Relaxed surfaces of GeInS (R-3m)

Miller indices refer to the conventional cell with roughly a = 3.9 Å, c = 33.9 Å. A slab's termination, or an adsorbate's site, needn't be the most stable one. Unless it was free, the lattice is the bulk crystal's, which may come from another functional.

A (0001) slab (2 Ge, 2 In and 2 S atoms), relaxed in r2SCAN+rVV10:
6
Lattice="3.9229 0 0 -1.9614 3.3973 0 0 0 22.6973" pbc="T T F"
S 0 0 7.168
In 1.961 1.132 8.3
Ge 1.961 1.132 10.922
Ge 0 0 11.776
In 0 0 14.398
S 1.961 1.132 15.529
